Relaxed crystal structures

Rh2ZnAl (P4/mmm), relaxed in r2SCAN:
{"group": "P4/mmm", "cell": {"a": 2.974, "c": 5.977}, "sites": [["Rh", "2g", 0, 0, 0.2556], ["Zn", "1c", 0.5, 0.5, 0], ["Al", "1d", 0.5, 0.5, 0.5]]}

RhZnGa2 (P42/mnm), relaxed in r2SCAN:
{"group": "P4_2/mnm", "cell": {"a": 6.595, "c": 6.331}, "sites": [["Rh", "4f", 0.3459, 0.3459, 0], ["Zn", "4c", 0, 0.5, 0], ["Ga", "8j", 0.1591, 0.1591, 0.2667]]}

RhZnGa2 (P42nm), no spin, relaxed in r2SCAN:
{"group": "P4_2nm", "cell": {"a": 6.415, "c": 6.775}, "sites": [["Rh", "4c", 0.3408, 0.3408, 0], ["Ga", "4b", 0, 0.5, -0.0194], ["Ga", "4c", 0.1566, 0.1566, 0.2675], ["Zn", "4c", 0.1497, 0.1497, 0.7402]]}

ThZnGa2 (Cmcm), relaxed in r2SCAN:
{"group": "Cmcm", "cell": {"a": 4.249, "b": 17.826, "c": 4.237}, "sites": [["Th", "4c", 0, 0.1024, 0.25], ["Ga", "4c", 0, 0.3281, 0.25], ["Ga", "4c", 0, 0.4657, 0.25], ["Zn", "4c", 0, 0.7505, 0.25]]}

TiPd2Zn (I4/mmm), relaxed in r2SCAN:
{"group": "I4/mmm", "cell": {"a": 3.955, "c": 7.441}, "sites": [["Ti", "2a", 0, 0, 0], ["Zn", "2b", 0, 0, 0.5], ["Pd", "4d", 0, 0.5, 0.25]]}

NbRh2Zn (Pmmn), no spin, relaxed in r2SCAN:
{"group": "Pmmn", "origin": 1, "cell": {"a": 5.735, "b": 4.473, "c": 4.549}, "sites": [["Nb", "2a", 0, 0, 0.6896], ["Zn", "2b", 0, 0.5, 0.2903], ["Rh", "4f", 0.2473, 0, 0.1999]]}

NbRh2Zn (I4/mmm), relaxed in r2SCAN:
{"group": "I4/mmm", "cell": {"a": 4.084, "c": 6.992}, "sites": [["Nb", "2a", 0, 0, 0], ["Zn", "2b", 0, 0, 0.5], ["Rh", "4d", 0, 0.5, 0.25]]}

ZrPd2Zn (I4/mmm), no spin, relaxed in r2SCAN:
{"group": "I4/mmm", "cell": {"a": 4.074, "c": 7.743}, "sites": [["Zr", "2a", 0, 0, 0], ["Zn", "2b", 0, 0, 0.5], ["Pd", "4d", 0, 0.5, 0.25]]}

VRh2Zn (I4/mmm), relaxed in r2SCAN:
{"group": "I4/mmm", "cell": {"a": 3.997, "c": 6.69}, "sites": [["V", "2a", 0, 0, 0], ["Zn", "2b", 0, 0, 0.5], ["Rh", "4d", 0, 0.5, 0.25]]}

Pd2BeZn (P4/mmm), relaxed in r2SCAN:
{"group": "P4/mmm", "cell": {"a": 2.792, "c": 6.446}, "sites": [["Pd", "2g", 0, 0, 0.2789], ["Zn", "1c", 0.5, 0.5, 0], ["Be", "1d", 0.5, 0.5, 0.5]]}

ZrRh2Zn (Fm-3m), relaxed in r2SCAN:
{"group": "Fm-3m", "cell": {"a": 6.262}, "sites": [["Zr", "4a", 0, 0, 0], ["Zn", "4b", 0.5, 0.5, 0.5], ["Rh", "8c", 0.25, 0.25, 0.25]]}

ZrPd2Zn (P63/mmc), no spin, relaxed in r2SCAN:
{"group": "P6_3/mmc", "cell": {"a": 4.282, "c": 8.543}, "sites": [["Zr", "2c", "1/3", "2/3", 0.25], ["Zn", "2a", 0, 0, 0], ["Pd", "4f", "1/3", "2/3", 0.5875]]}

TiPd2Zn (P63/mmc), relaxed in r2SCAN:
{"group": "P6_3/mmc", "cell": {"a": 4.205, "c": 8.215}, "sites": [["Ti", "2c", "1/3", "2/3", 0.25], ["Zn", "2a", 0, 0, 0], ["Pd", "4f", "1/3", "2/3", 0.5883]]}

ZrPd2Zn (P63/mmc), relaxed in r2SCAN:
{"group": "P6_3/mmc", "cell": {"a": 4.283, "c": 8.543}, "sites": [["Zr", "2c", "1/3", "2/3", 0.25], ["Zn", "2a", 0, 0, 0], ["Pd", "4f", "1/3", "2/3", 0.5875]]}

ZrPd2Zn (P63/mmc), relaxed in PBEsol:
{"group": "P6_3/mmc", "cell": {"a": 4.259, "c": 8.449}, "sites": [["Zr", "2c", "1/3", "2/3", 0.25], ["Zn", "2a", 0, 0, 0], ["Pd", "4f", "1/3", "2/3", 0.5874]]}

ZrPd2Zn (Pmma), relaxed in r2SCAN:
{"group": "Pmma", "cell": {"a": 9.291, "b": 5.767, "c": 4.799}, "sites": [["Zr", "2a", 0, 0, 0], ["Zn", "2b", 0, 0.5, 0], ["Pd", "4h", 0, 0.251, 0.5], ["Zr", "2f", 0.25, 0.5, 0.3665], ["Zn", "2e", 0.25, 0, 0.3808], ["Pd", "4k", 0.25, 0.2514, 0.8666]]}
